Relaxed point defects in RbC2O2 (C2/m)

Each is one defect in a periodic cell, named by the atoms that it adds and removes. Nearby atoms may have rearranged, and its site needn't be the most stable one. Unless it was free, the lattice is the bulk crystal's, which may come from another functional.

C in place of one O atom (C25O23Rb12, charge -2), loosely relaxed in r2SCAN:
60
Lattice="10.5739 0 -0.1598 -5.0198 -3.4057 -9.0178 0.2671 6.8114 -9.0977" pbc="T T T"
Rb -3.052 3.303 -16.893
Rb 4.174 3.497 -15.003
O 1.631 1.76 -14.739
O -3.606 1.524 -14.608
C 1.007 2.675 -14.144
C 1.035 4.145 -14.129
C -4.333 0.666 -14.049
C 5.113 0.699 -13.258
C -0.088 2.685 -13.147
C -0.054 4.153 -13.131
O 4.453 1.61 -12.697
O -0.76 1.791 -12.569
Rb 7.278 3.478 -12.513
O -0.687 5.066 -12.545
O 4.488 5.294 -12.496
Rb 1.878 -0.07 -12.361
Rb 4.006 3.393 -10.524
Rb -1.387 0.03 -10.364
O 6.708 1.661 -10.258
O 1.549 -1.796 -10.155
O 1.46 1.732 -10.197
O 1.497 5.007 -10.216
O 6.854 5.133 -10.223
O -3.845 -1.627 -10.074
C 6.031 0.757 -9.674
C 6.184 6.045 -9.672
C 0.888 -2.704 -9.594
C 6.068 -0.727 -9.638
C 0.827 2.65 -9.609
C 0.839 4.114 -9.617
C 4.942 -0.734 -8.703
C 4.927 0.756 -8.726
C 5.091 6.045 -8.677
C -0.199 -2.7 -8.593
C -0.267 2.668 -8.605
C -0.256 4.133 -8.609
O 4.19 -1.625 -8.23
O 4.238 1.655 -8.162
O 9.672 5.046 -8.189
O 4.458 5.127 -8.089
O -0.825 -1.778 -8.006
O -0.926 1.77 -8.01
Rb 7.145 3.374 -7.865
Rb 1.8 -0.008 -7.782
C 6.515 -1.647 -5.869
Rb -1.62 -0.003 -5.857
Rb 3.863 3.314 -5.878
O 6.455 1.741 -5.715
O 1.433 -1.764 -5.603
O 1.297 1.695 -5.613
C 5.91 -0.705 -5.152
C 5.838 0.821 -5.088
C 0.636 2.599 -5.042
C 10.099 2.629 -4.238
C 4.827 0.83 -4.057
C 4.848 -0.617 -4.037
O 9.4 1.758 -3.652
O 4.184 1.768 -3.409
Rb 1.802 0.043 -3.237
Rb 9.04 -0.011 -1.483

C in place of one O atom (C25O23Rb12, charge -4, atomic moments summing to 2.4 μB), loosely relaxed in r2SCAN:
60
Lattice="10.5739 0 -0.1598 -5.0198 -3.4057 -9.0178 0.2671 6.8114 -9.0977" pbc="T T T"
Rb -3.084 3.282 -16.916
Rb 4.177 3.441 -15.04
O 1.689 1.772 -14.749
O -3.625 1.587 -14.643
C 1.002 2.664 -14.152
C 1.013 4.174 -14.151
C -4.358 0.729 -14.046
C 5.142 0.764 -13.256
C -0.083 2.672 -13.203
C -0.069 4.182 -13.201
O 4.474 1.672 -12.645
O -0.79 1.788 -12.616
O -0.747 5.077 -12.6
O 4.426 5.301 -12.581
Rb 7.318 3.385 -12.466
Rb 1.961 0.013 -12.355
Rb 3.947 3.437 -10.495
Rb -1.304 0.046 -10.352
O 1.495 5.034 -10.255
O 6.803 5.131 -10.307
O 1.525 -1.775 -10.208
O 1.468 1.74 -10.215
O 6.771 1.654 -10.243
O -3.829 -1.626 -10.112
C 6.035 -0.736 -9.699
C 6.053 0.766 -9.681
C 6.146 6.027 -9.666
C 0.85 -2.667 -9.593
C 0.782 2.634 -9.591
C 0.783 4.168 -9.622
C 4.917 -0.733 -8.783
C 4.949 0.772 -8.75
C -0.259 4.19 -8.655
C 5.1 6.026 -8.692
C -0.201 -2.666 -8.622
C -0.264 2.652 -8.63
O 4.185 -1.614 -8.245
O 9.637 5.087 -8.187
O 4.28 1.667 -8.135
O 4.412 5.127 -8.091
O -0.896 -1.771 -8.021
O -0.979 1.78 -8.007
Rb 7.167 3.435 -7.904
Rb 1.77 0.029 -7.841
Rb -1.495 0.026 -5.859
Rb 3.812 3.372 -5.911
C 6.572 -1.634 -5.781
O 6.508 1.731 -5.692
O 1.453 -1.754 -5.639
O 1.307 1.717 -5.632
C 5.909 -0.685 -5.131
C 5.85 0.831 -5.087
C 0.626 2.618 -5.027
C 10.128 2.647 -4.237
C 4.806 -0.607 -4.088
C 4.797 0.841 -4.096
O 9.408 1.777 -3.635
O 4.137 1.774 -3.481
Rb 1.697 0.051 -3.276
Rb 8.985 -0.052 -1.485

C in place of one O atom (C25O23Rb12, charge -1, atomic moments summing to 0.6 μB), loosely relaxed in r2SCAN:
60
Lattice="10.5739 0 -0.1598 -5.0198 -3.4057 -9.0178 0.2671 6.8114 -9.0977" pbc="T T T"
Rb -3.055 3.271 -16.905
Rb 4.179 3.491 -15.02
O 1.657 1.773 -14.725
O -3.638 1.561 -14.635
C -4.341 0.694 -14.065
C 1.009 2.674 -14.138
C 1.025 4.147 -14.124
C 5.12 0.724 -13.252
C -0.088 2.683 -13.15
C -0.065 4.155 -13.135
O 4.476 1.638 -12.679
O -0.764 1.791 -12.577
O -0.706 5.06 -12.545
O 4.5 5.271 -12.518
Rb 1.9 -0.051 -12.354
Rb 7.294 3.427 -12.446
Rb 3.991 3.396 -10.507
Rb -1.367 0.03 -10.361
O 1.538 -1.791 -10.157
O 6.725 1.641 -10.225
O 1.452 1.74 -10.187
O 1.485 5.001 -10.213
O 6.856 5.141 -10.231
O -3.863 -1.64 -10.082
C 6.042 -0.736 -9.677
C 6.052 0.736 -9.662
C 6.187 6.044 -9.669
C 0.885 -2.699 -9.591
C 0.809 2.648 -9.604
C 0.822 4.12 -9.613
C 4.899 -0.736 -8.744
C 4.925 0.738 -8.713
C 5.093 6.039 -8.683
C -0.21 -2.703 -8.604
C -0.273 2.666 -8.601
C -0.259 4.141 -8.605
O 4.181 -1.63 -8.241
O 4.252 1.641 -8.155
O 9.674 5.048 -8.178
O 4.453 5.123 -8.103
O -0.862 -1.794 -8.03
O -0.937 1.778 -8.01
Rb 7.148 3.395 -7.855
Rb 1.784 -0.009 -7.79
Rb 3.854 3.33 -5.888
C 6.568 -1.646 -5.798
Rb -1.543 0 -5.848
O 6.489 1.714 -5.713
O 1.423 -1.767 -5.601
O 1.285 1.718 -5.625
C 5.92 -0.7 -5.127
C 5.853 0.813 -5.088
C 0.637 2.629 -5.05
C 10.108 2.656 -4.234
C 4.849 -0.632 -4.051
C 4.831 0.817 -4.063
O 9.421 1.777 -3.655
O 4.185 1.75 -3.431
Rb 1.783 0.042 -3.243
Rb 9.027 -0.016 -1.494

O in place of one Rb atom (C24O25Rb11, charge -1), loosely relaxed in r2SCAN:
60
Lattice="10.5739 0 -0.1598 -5.0198 -3.4057 -9.0178 0.2671 6.8114 -9.0977" pbc="T T T"
Rb -3.517 3.491 -16.533
O 1.418 1.756 -14.626
O -3.589 1.62 -14.428
C 0.796 4.157 -14.064
C 0.821 2.68 -14.03
C -4.335 0.733 -13.947
C 5.15 0.698 -13.11
C -0.208 2.689 -12.976
C -0.237 4.155 -13.009
O 4.558 1.537 -12.397
O -0.888 5.057 -12.424
O 4.54 5.305 -12.426
Rb 1.963 0.003 -12.298
O -0.818 1.785 -12.349
Rb 7.182 3.461 -12.346
Rb 4.093 3.38 -10.399
O -3.897 -1.383 -10.347
Rb -1.367 -0.026 -10.319
O 1.55 4.627 -10.329
O 1.288 -1.736 -10.068
O 6.815 1.839 -10.082
O 6.662 5.216 -10.114
O 1.318 6.047 -10.104
O 1.475 1.527 -9.987
C 6.092 -0.562 -9.77
C 6.139 0.899 -9.589
C 0.796 3.881 -9.594
C 5.949 6.1 -9.574
C 0.624 -2.647 -9.507
C 0.795 2.448 -9.486
C 5.044 -0.647 -8.731
C -0.507 -2.673 -8.558
C 5.057 0.82 -8.597
C -0.284 4.035 -8.628
C 4.814 6.074 -8.629
C -0.338 2.546 -8.529
O 9.659 4.969 -8.266
O 4.405 -1.587 -8.203
O 4.162 5.168 -8.057
O -1.206 -1.796 -7.995
O -1.056 1.726 -7.933
O 4.385 1.667 -7.949
Rb 1.986 -0.148 -7.658
Rb 7.155 3.544 -7.725
Rb -1.471 -0.048 -5.798
O 1.225 1.822 -5.762
Rb 3.824 3.464 -5.844
O 6.616 1.692 -5.664
O 1.096 -1.741 -5.605
O 6.711 -1.543 -5.486
C 0.593 2.681 -5.089
C 6.001 -0.655 -4.963
C 5.963 0.812 -5.046
C 10.086 2.641 -4.248
C 4.869 0.833 -4.066
C 4.899 -0.641 -3.975
O 9.392 1.737 -3.717
O 4.195 1.753 -3.53
Rb 1.748 0.122 -3.421
Rb 8.855 0.078 -1.42

O in place of one Rb atom (C24O25Rb11, charge -3), relaxed in r2SCAN:
60
Lattice="10.5739 0 -0.1598 -5.0198 -3.4057 -9.0178 0.2671 6.8114 -9.0977" pbc="T T T"
Rb -3.548 3.366 -16.678
O 1.818 1.938 -14.525
O -3.76 1.617 -14.283
C 1.02 2.782 -14.073
C 0.851 4.25 -14.145
C -4.463 0.702 -13.807
C -0.312 4.163 -13.252
C -0.182 2.706 -13.21
C 5.019 0.669 -12.972
O -1.107 5.014 -12.769
O -0.84 1.762 -12.699
O 4.507 5.304 -12.487
Rb 7.048 3.494 -12.385
Rb 1.867 0.102 -12.334
O 4.433 1.535 -12.286
Rb -1.312 0.177 -10.388
Rb 3.795 3.523 -10.373
O 1.204 -1.678 -10.307
O 1.165 5.026 -10.29
O -3.808 -1.527 -10.177
O 1.341 1.71 -10.156
O 6.762 1.747 -10.164
O 6.779 5.278 -10.202
C 6.088 -0.657 -9.734
C 0.669 -2.596 -9.634
C 6.098 0.815 -9.643
C 6.115 6.168 -9.607
C 0.749 2.641 -9.492
C 1.092 4.143 -9.227
C 4.933 -0.703 -8.817
C 4.974 0.762 -8.698
C -0.339 -2.628 -8.557
C -0.357 2.646 -8.591
C 5.184 6.141 -8.467
O 4.201 -1.61 -8.358
C -0.244 4.07 -8.434
O 2.171 4.249 -8.359
O 4.305 1.618 -8.073
O -1.077 -1.767 -8.018
O -1.102 1.691 -8.047
O 9.664 4.981 -8.001
Rb 1.717 0.124 -7.804
Rb 7.266 3.551 -7.754
O 4.814 5.252 -7.683
Rb 3.491 3.449 -6.109
Rb -1.544 0.085 -5.896
O 6.573 -1.494 -5.656
O 6.495 1.752 -5.704
O 1.151 -1.598 -5.619
O 1.142 1.725 -5.48
C 5.882 -0.617 -5.087
C 5.833 0.854 -5.123
C 0.502 2.63 -4.885
C 4.811 -0.626 -4.068
C 4.732 0.847 -4.147
C 9.98 2.608 -4.068
O 4.027 1.732 -3.601
O 9.301 1.686 -3.535
Rb 1.646 -0.102 -3.134
Rb 9.071 -0.28 -1.399

O in place of one Rb atom (C24O25Rb11, charge -2, atomic moments summing to 0.8 μB), relaxed in r2SCAN:
60
Lattice="10.5739 0 -0.1598 -5.0198 -3.4057 -9.0178 0.2671 6.8114 -9.0977" pbc="T T T"
Rb -3.496 3.444 -16.632
O 1.763 1.905 -14.566
O -3.758 1.63 -14.358
C 0.996 2.761 -14.081
C 0.846 4.231 -14.138
C -4.455 0.722 -13.856
C -0.178 2.696 -13.179
C -0.295 4.156 -13.215
C 5.038 0.691 -13.005
O -1.064 5.018 -12.711
O -0.824 1.755 -12.646
O 4.494 5.3 -12.473
Rb 1.881 0.083 -12.358
Rb 7.08 3.477 -12.396
O 4.452 1.552 -12.313
Rb -1.364 0.108 -10.401
Rb 3.93 3.516 -10.381
O 1.248 -1.656 -10.264
O 1.117 5.008 -10.285
O -3.833 -1.558 -10.154
O 6.743 1.733 -10.163
O 6.77 5.285 -10.195
O 1.358 1.749 -10.137
C 6.076 -0.674 -9.714
C 0.686 -2.577 -9.615
C 6.084 0.8 -9.64
C 6.107 6.18 -9.606
C 0.746 2.619 -9.469
C 1.144 4.187 -9.245
C 4.938 -0.714 -8.778
C 4.962 0.754 -8.689
C -0.346 -2.61 -8.559
C -0.361 2.634 -8.572
C 5.145 6.153 -8.493
C -0.278 4.054 -8.415
O 2.166 4.272 -8.407
O 4.233 -1.63 -8.292
O 4.289 1.624 -8.085
O -1.13 1.713 -8.07
O -1.084 -1.748 -8.021
O 9.658 4.977 -8.037
Rb 1.783 0.033 -7.763
Rb 7.183 3.536 -7.755
O 4.731 5.255 -7.74
Rb 3.545 3.438 -6.053
Rb -1.539 0.07 -5.871
O 6.484 1.739 -5.706
O 1.143 -1.618 -5.617
O 6.59 -1.502 -5.625
O 1.14 1.749 -5.543
C 5.886 -0.628 -5.066
C 5.829 0.841 -5.114
C 0.508 2.651 -4.932
C 4.809 -0.635 -4.053
C 4.729 0.836 -4.139
C 10 2.629 -4.1
O 4.021 1.723 -3.596
O 9.325 1.71 -3.559
Rb 1.633 -0.068 -3.189
Rb 9.007 -0.177 -1.434

O in place of one C atom (C23O25Rb12, charge -2), loosely relaxed in r2SCAN:
60
Lattice="10.5739 0 -0.1598 -5.0198 -3.4057 -9.0178 0.2671 6.8114 -9.0977" pbc="T T T"
Rb -2.956 3.231 -16.941
O -3.994 1.232 -15.096
Rb 4.881 3.674 -14.946
O 1.662 1.751 -14.743
O -2.925 4.084 -14.604
C 1.119 2.68 -14.095
C 1.251 4.14 -14.026
C 4.962 0.626 -13.389
C 0.055 2.727 -13.08
C 0.153 4.192 -13.035
O 4.403 1.588 -12.798
O -0.616 1.838 -12.488
O 4.679 5.455 -12.519
Rb 1.8 -0.01 -12.37
Rb 7.568 3.403 -12.368
O -0.423 5.118 -12.41
Rb 4.101 3.358 -10.602
Rb -1.445 0.137 -10.288
O 1.66 4.887 -10.278
O 6.922 5.183 -10.266
O 1.553 -1.748 -10.201
O 1.55 1.657 -10.104
O 6.646 1.711 -10.103
O -3.94 -1.561 -10.018
C 0.937 4.058 -9.67
C 6.236 6.079 -9.717
C 0.911 -2.67 -9.648
C 5.963 -0.67 -9.593
C 5.965 0.799 -9.56
C 0.896 2.595 -9.581
C -0.196 -2.691 -8.675
C 4.82 -0.692 -8.665
C -0.197 4.146 -8.725
C 5.135 6.045 -8.746
C 4.818 0.787 -8.634
C -0.222 2.674 -8.623
O 9.705 5.08 -8.39
O 4.122 -1.6 -8.164
O 4.537 5.092 -8.184
O -0.85 -1.775 -8.118
O 4.119 1.674 -8.091
O -0.918 1.831 -7.998
Rb 7.249 3.511 -7.843
Rb 1.688 -0.09 -7.703
Rb 3.679 3.588 -5.871
O 6.222 1.824 -5.836
Rb -2.018 -0.454 -5.708
O 1.723 -1.815 -5.472
O 1.107 1.5 -5.547
C 0.413 3.888 -5.294
O 5.657 -0.366 -5.232
C 5.54 1.052 -5.144
C 0.42 2.438 -5.078
C 9.925 2.565 -4.241
C 4.608 1.074 -4.063
C 4.738 -0.332 -4.031
O 9.225 1.752 -3.58
O 3.994 2.002 -3.363
Rb 1.763 0.094 -3.174
Rb 9.039 0.048 -1.459

O in place of one C atom (C23O25Rb12, charge -4), relaxed in r2SCAN:
60
Lattice="10.5739 0 -0.1598 -5.0198 -3.4057 -9.0178 0.2671 6.8114 -9.0977" pbc="T T T"
Rb -2.911 3.244 -17.01
O -4.134 1.361 -15.195
Rb 5.052 4.069 -14.808
O 1.797 1.74 -14.655
O -2.683 3.953 -14.567
C 1.175 2.658 -14.067
C 1.248 4.119 -14.045
C 4.964 0.731 -13.382
C 0.065 2.699 -13.094
C 0.134 4.169 -13.082
O 4.45 1.688 -12.758
O -0.6 1.811 -12.494
O -0.429 5.104 -12.454
Rb 1.729 -0.2 -12.421
Rb 7.657 3.487 -12.251
Rb 4.245 3.754 -10.724
Rb -1.311 -0.243 -10.419
O 1.575 4.788 -10.268
O 1.422 1.533 -10.155
O 6.704 1.66 -10.242
O 1.574 -1.778 -10.103
O -3.924 -1.606 -10.081
O 6.952 5.142 -10.095
C 5.953 -0.686 -9.724
C 5.967 0.772 -9.733
C 0.834 3.945 -9.705
C 0.776 2.478 -9.643
C 0.972 -2.691 -9.478
C 6.302 6.055 -9.515
C 4.78 0.799 -8.854
C 4.793 -0.685 -8.831
C -0.324 4.032 -8.792
C -0.362 2.558 -8.708
C -0.093 -2.688 -8.48
O 9.583 4.973 -8.469
C 5.233 6.054 -8.528
O 4.075 1.715 -8.376
O 4.12 -1.604 -8.311
O -1.061 1.706 -8.099
O -0.778 -1.746 -7.973
O 4.566 5.106 -8.018
Rb 7.127 3.388 -7.782
Rb 1.76 -0.095 -7.695
O 5.673 -0.21 -6.172
Rb 3.616 3.552 -5.867
O 5.977 1.96 -5.757
Rb -2.115 -0.448 -5.705
O 1.021 1.617 -5.681
O 1.71 -1.825 -5.492
C 5.472 0.801 -5.418
C 0.338 4.005 -5.362
C 0.372 2.555 -5.153
C 4.705 0.73 -4.154
C 9.958 2.662 -4.24
O 4.181 1.91 -3.687
O 9.326 1.821 -3.545
C 4.701 -0.47 -3.39
Rb 1.78 0.157 -3.298
O 4.197 -0.355 -2.161
Rb 8.981 -0.003 -1.51

O in place of one C atom (C23O25Rb12, charge -6, atomic moments summing to 1.2 μB), loosely relaxed in r2SCAN:
60
Lattice="10.5739 0 -0.1598 -5.0198 -3.4057 -9.0178 0.2671 6.8114 -9.0977" pbc="T T T"
Rb -2.878 3.154 -17.01
Rb 5 4.047 -14.961
O -2.826 4.279 -14.764
O 1.826 1.762 -14.699
O -3.814 1.453 -14.553
C 1.171 2.674 -14.136
C 1.22 4.136 -14.13
C -4.535 0.601 -13.964
C 4.972 0.636 -13.158
C 0.018 2.706 -13.216
C 0.076 4.179 -13.199
O -0.693 1.817 -12.678
O -0.526 5.104 -12.606
O 4.335 1.547 -12.521
Rb 7.48 3.46 -12.521
Rb 1.82 -0.144 -12.379
Rb 4.064 3.671 -10.682
Rb -1.354 -0.07 -10.402
O 6.755 1.682 -10.266
O 1.466 4.904 -10.331
O 1.642 -1.876 -10.185
O 1.287 1.567 -10.242
O -3.904 -1.6 -10.114
O 6.999 5.056 -10.127
C 5.925 -0.676 -9.784
C 5.957 0.816 -9.783
C 0.839 3.98 -9.668
C 0.749 2.573 -9.649
C 1.029 -2.767 -9.549
C 6.357 5.978 -9.548
C 4.759 -0.653 -8.943
C 4.776 0.856 -8.948
C -0.038 -2.74 -8.553
C -0.396 2.629 -8.618
C -0.306 4.047 -8.618
C 5.3 6.005 -8.548
O 4.042 -1.546 -8.407
O 4.073 1.773 -8.412
O 9.738 5.051 -8.173
O -0.725 -1.792 -8.069
O -1.026 1.68 -7.991
O 4.637 5.08 -7.984
Rb 1.701 0.039 -7.778
Rb 7.24 3.34 -7.792
O 5.482 -0.152 -6.219
Rb -2.138 -0.16 -5.854
Rb 3.626 3.332 -5.932
O 6.075 1.924 -5.673
O 1.672 -1.804 -5.586
O 1.147 1.635 -5.613
C 5.438 0.807 -5.391
C 0.453 2.508 -4.977
C 9.955 2.517 -4.185
C 4.7 0.721 -4.11
O 9.243 1.632 -3.607
O 4.274 1.911 -3.576
C 4.637 -0.519 -3.416
Rb 1.738 0.128 -3.283
O 4.173 -0.438 -2.165
Rb 9.135 -0.136 -1.446

O in place of one C atom (C23O25Rb12, charge -1, atomic moments summing to 0.8 μB), loosely relaxed in r2SCAN:
60
Lattice="10.5739 0 -0.1598 -5.0198 -3.4057 -9.0178 0.2671 6.8114 -9.0977" pbc="T T T"
Rb -3.05 3.25 -17.006
Rb 4.496 3.557 -15.012
O 7.374 4.513 -14.845
O -3.711 1.514 -14.66
O 1.726 1.754 -14.709
C -4.415 0.652 -14.084
C 1.106 2.666 -14.109
C 1.168 4.137 -14.079
C 5.051 0.691 -13.265
C 0.004 2.7 -13.129
C 0.059 4.17 -13.106
O 4.432 1.607 -12.67
O -0.694 1.817 -12.564
O 4.578 5.332 -12.643
O -0.57 5.085 -12.521
Rb 7.397 3.374 -12.392
Rb 1.835 -0.068 -12.345
Rb 4.036 3.406 -10.543
Rb -1.379 0.099 -10.308
O 6.843 5.149 -10.26
O 6.688 1.689 -10.169
O 1.542 4.941 -10.243
O 1.572 -1.789 -10.134
O -3.881 -1.593 -10.075
O 1.478 1.692 -10.131
C 6.02 -0.698 -9.658
C 6.187 6.052 -9.683
C 0.9 -2.691 -9.588
C 6.016 0.771 -9.626
C 0.843 2.615 -9.566
C 0.866 4.086 -9.616
C 4.883 -0.719 -8.723
C 4.878 0.76 -8.688
C 5.099 6.05 -8.693
C -0.201 -2.69 -8.606
C -0.242 2.676 -8.561
C -0.217 4.15 -8.614
O 4.198 -1.639 -8.224
O 9.719 5.081 -8.22
O 4.191 1.655 -8.138
O 4.467 5.128 -8.112
O -0.85 -1.781 -8.029
O -0.919 1.817 -7.94
Rb 7.182 3.467 -7.857
Rb 1.783 -0.046 -7.73
Rb 3.771 3.408 -5.867
Rb -1.798 -0.173 -5.825
O 6.331 1.655 -5.844
O 1.238 1.679 -5.608
O 1.605 -1.799 -5.539
O 5.521 -0.513 -5.367
C 5.581 0.92 -5.182
C 0.567 2.588 -5.06
C 10.022 2.622 -4.263
C 4.691 -0.46 -4.132
C 4.687 0.956 -4.076
O 9.324 1.74 -3.698
O 4.168 1.89 -3.313
Rb 1.756 0.102 -3.225
Rb 9.024 -0.015 -1.494

O in place of one C atom (C23O25Rb12, charge -3, atomic moments summing to 0.7 μB), loosely relaxed in r2SCAN:
60
Lattice="10.5739 0 -0.1598 -5.0198 -3.4057 -9.0178 0.2671 6.8114 -9.0977" pbc="T T T"
Rb -2.952 3.289 -16.938
O -4.065 1.351 -15.157
Rb 5.018 4.024 -14.846
O 1.764 1.776 -14.722
O -2.818 4.068 -14.502
C 1.171 2.684 -14.096
C 1.256 4.147 -14.043
C 4.972 0.721 -13.395
C 0.079 2.716 -13.103
C 0.151 4.184 -13.067
O 4.438 1.681 -12.787
O -0.591 1.822 -12.516
Rb 1.8 -0.094 -12.379
O -0.426 5.107 -12.441
Rb 7.633 3.44 -12.232
O 4.413 5.763 -11.727
Rb 3.991 3.351 -10.534
Rb -1.357 -0.043 -10.425
O 6.673 1.672 -10.176
O 1.528 4.914 -10.206
O 1.587 -1.773 -10.141
O -3.896 -1.58 -10.066
O 1.486 1.655 -10.127
O 6.982 5.158 -10.127
C 5.964 -0.69 -9.683
C 5.96 0.768 -9.658
C 0.804 2.575 -9.602
C 0.819 4.043 -9.646
C 6.301 6.06 -9.589
C 0.973 -2.69 -9.545
C 4.806 -0.719 -8.782
C 4.798 0.759 -8.747
C -0.331 2.602 -8.664
C -0.333 4.081 -8.72
C -0.144 -2.695 -8.593
C 5.175 6.046 -8.648
O 9.558 4.998 -8.375
O 4.123 -1.641 -8.285
O 4.096 1.649 -8.213
O -0.832 -1.765 -8.095
O -1.005 1.717 -8.073
O 4.52 5.107 -8.126
Rb 7.162 3.39 -7.795
Rb 1.729 -0.082 -7.707
O 5.713 -0.114 -6.199
Rb 3.649 3.543 -5.851
Rb -2.05 -0.375 -5.718
O 6.043 2.04 -5.692
O 1.066 1.606 -5.646
O 1.708 -1.792 -5.494
C 5.53 0.88 -5.433
C 0.378 3.995 -5.345
C 0.402 2.543 -5.137
C 4.735 0.739 -4.187
C 9.965 2.654 -4.243
C 4.676 -0.536 -3.667
O 4.223 1.833 -3.561
O 9.328 1.821 -3.545
Rb 1.735 0.156 -3.266
Rb 9.055 0.001 -1.492
